Relaxed structures: P42/nmc ZrO2(001) on Fm-3m LiF(100)

5 cells of ZrO2(001) on 8 of LiF(100), with [2-10] along [001]; the film is strained by −1.3% and −1.3% in the plane and +0.7% along its normal. The learned potential PET-MAD placed the film on the substrate, for up to three pairs of terminations. DFT then relaxed up to 6 Å on each side of the interface, with the rest of the substrate held and the rest of the film rigid, and the same atoms of each slab alone.

The interface (72 F, 72 Li, 70 O and 35 Zr atoms), relaxed in r2SCAN+rVV10:
249
Lattice="5.6093 5.6093 0 -5.6093 5.6093 0 0 0 50.4" pbc="T T F"
F -1.398 1.402 7.261
Li -2.803 2.803 7.343
Li 0.002 2.803 7.343
F -4.202 4.207 7.261
F -1.398 4.207 7.261
F 1.407 4.207 7.261
Li -5.608 5.607 7.343
Li -2.803 5.607 7.343
Li 0.002 5.607 7.343
Li 2.806 5.607 7.343
F -4.202 7.011 7.261
F -1.398 7.011 7.261
F 1.407 7.011 7.261
Li -2.803 8.412 7.343
Li 0.002 8.412 7.343
F -1.398 9.816 7.261
Li -1.398 1.404 9.276
F -2.802 2.804 9.287
F 0.003 2.804 9.287
Li -4.203 4.209 9.276
Li -1.398 4.209 9.276
Li 1.407 4.209 9.276
F -5.607 5.609 9.287
F -2.802 5.609 9.287
F 0.003 5.609 9.287
F 2.807 5.609 9.287
Li -4.203 7.013 9.276
Li -1.398 7.013 9.276
Li 1.407 7.013 9.276
F -2.802 8.413 9.287
F 0.003 8.413 9.287
Li -1.398 9.818 9.276
Li 0 0 11.276
F -1.402 1.402 11.276
F 1.402 1.402 11.276
Li -2.805 2.805 11.276
Li 0 2.805 11.276
Li 2.805 2.805 11.276
F -4.207 4.207 11.276
F -1.402 4.207 11.276
F 1.402 4.207 11.276
F 4.207 4.207 11.276
Li -2.805 5.609 11.276
Li 0 5.609 11.276
Li 2.805 5.609 11.276
F -1.402 7.012 11.276
F 1.402 7.012 11.276
Li 0 8.414 11.276
F 0 0 13.259
Li -1.402 1.402 13.259
Li 1.402 1.402 13.259
F -2.805 2.805 13.259
F 0 2.805 13.259
F 2.805 2.805 13.259
Li -4.207 4.207 13.259
Li -1.402 4.207 13.259
Li 1.402 4.207 13.259
Li 4.207 4.207 13.259
F -2.805 5.609 13.259
F 0 5.609 13.259
F 2.805 5.609 13.259
Li -1.402 7.012 13.259
Li 1.402 7.012 13.259
F 0 8.414 13.259
Li 0 0 15.242
F -1.402 1.402 15.242
F 1.402 1.402 15.242
Li -2.805 2.805 15.242
Li 0 2.805 15.242
Li 2.805 2.805 15.242
F -4.207 4.207 15.242
F -1.402 4.207 15.242
F 1.402 4.207 15.242
F 4.207 4.207 15.242
Li -2.805 5.609 15.242
Li 0 5.609 15.242
Li 2.805 5.609 15.242
F -1.402 7.012 15.242
F 1.402 7.012 15.242
Li 0 8.414 15.242
F 0 0 17.226
Li -1.402 1.402 17.226
Li 1.402 1.402 17.226
F -2.805 2.805 17.226
F 0 2.805 17.226
F 2.805 2.805 17.226
Li -4.207 4.207 17.226
Li -1.402 4.207 17.226
Li 1.402 4.207 17.226
Li 4.207 4.207 17.226
F -2.805 5.609 17.226
F 0 5.609 17.226
F 2.805 5.609 17.226
Li -1.402 7.012 17.226
Li 1.402 7.012 17.226
F 0 8.414 17.226
F 1.399 1.403 19.206
Li -0.01 2.822 19.19
F -4.204 4.206 19.236
F -1.412 4.21 19.219
F 1.394 4.214 19.215
Li -5.589 5.594 19.199
Li -2.792 5.61 19.241
Li -0.022 5.624 19.243
Li 2.779 5.609 19.195
F -1.395 7.016 19.228
F 1.398 7.007 19.225
F 4.197 7.006 19.158
Li -2.793 8.402 19.215
Li 0.014 8.399 19.248
Li 2.781 8.426 19.215
F -1.397 9.819 19.214
Li 4.171 7.016 20.991
Li 1.369 4.23 21.15
F -0.029 0.042 21.195
F -0.068 2.786 21.153
F 2.804 2.809 21.172
F -2.798 5.622 21.229
F 2.812 5.641 21.207
Li -4.197 6.993 21.18
F 2.826 8.366 21.23
Li -1.364 9.812 21.167
Li -4.143 4.184 21.276
Li -1.471 4.208 21.296
F -0.028 5.608 21.272
Li -1.385 7.006 21.288
Li 1.399 7.02 21.325
F 0.039 8.411 21.26
Li 0.089 2.896 23.011
F 4.214 4.289 23.038
F 1.244 1.477 23.089
Li 2.847 2.898 23.091
F 1.357 4.152 23.073
F -4.119 4.278 23.243
Li 2.658 5.373 23.163
Li -5.498 5.501 23.165
F -1.398 3.97 23.324
F 1.543 6.899 23.337
F -1.435 7.109 23.312
Li -0.067 5.536 23.417
Li -0.008 8.509 23.438
Li -2.924 5.859 23.547
Li 2.668 8.431 23.651
F 5.275 5.606 25.013
O -1.897 2.09 25.347
O 2.88 4.178 25.442
O -0.33 5.335 25.387
O 0.605 8.626 25.421
O -3.404 6.293 25.474
Zr -1.06 3.684 26.328
Zr 3.565 5.884 26.338
Zr 2.407 2.477 26.436
Zr -4.459 4.767 26.368
Zr 0.158 6.968 26.443
O 0.602 2.938 27.155
O -2.73 4.177 27.338
O 1.833 6.354 27.363
O -1.527 7.495 27.427
O 5.123 5.263 27.503
O -1.574 1.926 27.992
O -0.457 5.216 28.023
O -3.833 6.429 28.041
O 0.681 8.648 28.036
O 2.866 4.032 28.065
Zr 0.09 1.368 29.041
Zr 1.254 4.774 29.045
Zr -2.131 5.877 29.024
Zr 2.385 8.132 29.013
Zr -0.999 9.228 29.061
O 0.669 3.067 30.018
O -2.689 4.194 30.058
O 5.147 5.312 30.105
O 1.801 6.45 30.058
O -1.575 7.542 30.087
O -1.57 1.955 30.619
O 2.905 4.201 30.638
O -0.433 5.313 30.629
O -3.82 6.437 30.633
O 0.665 8.686 30.63
Zr 2.354 2.513 31.665
Zr -1.011 3.635 31.665
Zr -4.377 4.757 31.665
Zr 3.476 5.879 31.665
Zr 0.111 7.001 31.665
O 0.672 3.076 32.719
O -2.693 4.198 32.719
O 5.16 5.32 32.719
O 1.794 6.441 32.719
O -1.571 7.563 32.719
O -1.571 1.955 33.23
O 2.916 4.198 33.23
O -0.449 5.32 33.23
O -3.815 6.442 33.23
O 0.673 8.686 33.23
Zr 0.11 1.39 34.284
Zr 1.231 4.755 34.284
Zr -2.134 5.877 34.284
Zr 2.353 8.121 34.284
Zr -1.012 9.243 34.284
O 0.67 3.074 35.34
O -2.695 4.196 35.34
O 5.158 5.317 35.34
O 1.792 6.439 35.34
O -1.573 7.561 35.34
O -1.574 1.953 35.849
O 2.914 4.197 35.849
O -0.452 5.318 35.849
O -3.818 6.44 35.849
O 0.67 8.684 35.849
Zr 2.354 2.513 36.903
Zr -1.011 3.635 36.903
Zr -4.377 4.757 36.903
Zr 3.476 5.879 36.903
Zr 0.111 7.001 36.903
O 0.673 3.08 37.929
O -2.692 4.202 37.929
O 5.161 5.324 37.929
O 1.795 6.446 37.929
O -1.57 7.567 37.929
O -1.57 1.956 38.516
O 2.918 4.2 38.516
O -0.448 5.322 38.516
O -3.813 6.444 38.516
O 0.674 8.688 38.516
Zr 0.107 1.384 39.538
Zr 1.229 4.75 39.538
Zr -2.137 5.872 39.538
Zr 2.351 8.115 39.538
Zr -1.015 9.237 39.538
O 0.684 3.064 40.528
O -2.681 4.186 40.528
O 5.172 5.307 40.528
O 1.806 6.429 40.528
O -1.559 7.551 40.528
O -1.557 1.941 41.236
O 2.931 4.184 41.236
O -0.435 5.306 41.236
O -3.801 6.428 41.236
O 0.687 8.672 41.236
Zr 2.369 2.502 42.197
Zr -0.997 3.623 42.197
Zr -4.362 4.745 42.197
Zr 3.491 5.867 42.197
Zr 0.125 6.989 42.197
O 0.686 3.062 43.164
O -2.68 4.184 43.164
O 5.173 5.306 43.164
O 1.807 6.428 43.164
O -1.558 7.55 43.164

The strained slab of P42/nmc ZrO2(001) alone (70 O and 35 Zr atoms), relaxed in r2SCAN+rVV10:
105
Lattice="5.6093 5.6093 0 -5.6093 5.6093 0 0 0 32" pbc="T T F"
O -1.582 1.961 7.125
O 2.905 4.205 7.125
O -0.46 5.327 7.125
O -3.826 6.449 7.125
O 0.661 8.693 7.125
Zr 2.345 2.522 8.086
Zr -1.021 3.643 8.086
Zr -4.386 4.765 8.086
Zr 3.467 5.887 8.086
Zr 0.101 7.009 8.086
O 0.663 3.084 9.046
O -2.703 4.206 9.046
O 5.15 5.328 9.046
O 1.785 6.45 9.046
O -1.581 7.572 9.046
O -1.581 1.962 9.754
O 2.907 4.206 9.754
O -0.459 5.328 9.754
O -3.825 6.45 9.754
O 0.663 8.694 9.754
Zr 0.101 1.397 10.748
Zr 1.222 4.763 10.748
Zr -2.143 5.884 10.748
Zr 2.344 8.128 10.748
Zr -1.021 9.25 10.748
O 0.661 3.08 11.77
O -2.705 4.202 11.77
O 5.148 5.324 11.77
O 1.783 6.446 11.77
O -1.583 7.568 11.77
O -1.583 1.958 12.351
O 2.904 4.202 12.351
O -0.461 5.324 12.351
O -3.827 6.446 12.351
O 0.661 8.689 12.351
Zr 2.345 2.518 13.381
Zr -1.021 3.64 13.381
Zr -4.387 4.762 13.381
Zr 3.466 5.884 13.381
Zr 0.101 7.006 13.381
O 0.663 3.081 14.436
O -2.703 4.203 14.436
O 5.15 5.325 14.436
O 1.784 6.447 14.436
O -1.581 7.569 14.436
O -1.581 1.96 14.946
O 2.907 4.204 14.946
O -0.459 5.325 14.946
O -3.825 6.447 14.946
O 0.663 8.691 14.946
Zr 0.1 1.395 16.001
Zr 1.222 4.761 16.001
Zr -2.144 5.883 16.001
Zr 2.344 8.126 16.001
Zr -1.022 9.248 16.001
O 0.661 3.079 17.056
O -2.705 4.201 17.056
O 5.148 5.323 17.056
O 1.783 6.445 17.056
O -1.583 7.566 17.056
O -1.584 1.958 17.565
O 2.904 4.202 17.565
O -0.462 5.324 17.565
O -3.827 6.446 17.565
O 0.66 8.689 17.565
Zr 2.345 2.518 18.619
Zr -1.021 3.64 18.619
Zr -4.387 4.762 18.619
Zr 3.466 5.884 18.619
Zr 0.101 7.006 18.619
O 0.663 3.085 19.645
O -2.702 4.207 19.645
O 5.151 5.329 19.645
O 1.785 6.451 19.645
O -1.58 7.573 19.645
O -1.579 1.962 20.232
O 2.908 4.205 20.232
O -0.458 5.327 20.232
O -3.823 6.449 20.232
O 0.664 8.693 20.232
Zr 0.097 1.389 21.254
Zr 1.219 4.755 21.254
Zr -2.147 5.877 21.254
Zr 2.341 8.12 21.254
Zr -1.025 9.242 21.254
O 0.675 3.069 22.245
O -2.691 4.191 22.245
O 5.162 5.313 22.245
O 1.796 6.434 22.245
O -1.569 7.556 22.245
O -1.567 1.946 22.953
O 2.921 4.19 22.953
O -0.445 5.312 22.953
O -3.81 6.434 22.953
O 0.677 8.677 22.953
Zr 2.359 2.507 23.913
Zr -1.006 3.629 23.913
Zr -4.372 4.751 23.913
Zr 3.481 5.873 23.913
Zr 0.115 6.994 23.913
O 0.676 3.067 24.881
O -2.69 4.189 24.881
O 5.163 5.311 24.881
O 1.798 6.433 24.881
O -1.568 7.555 24.881
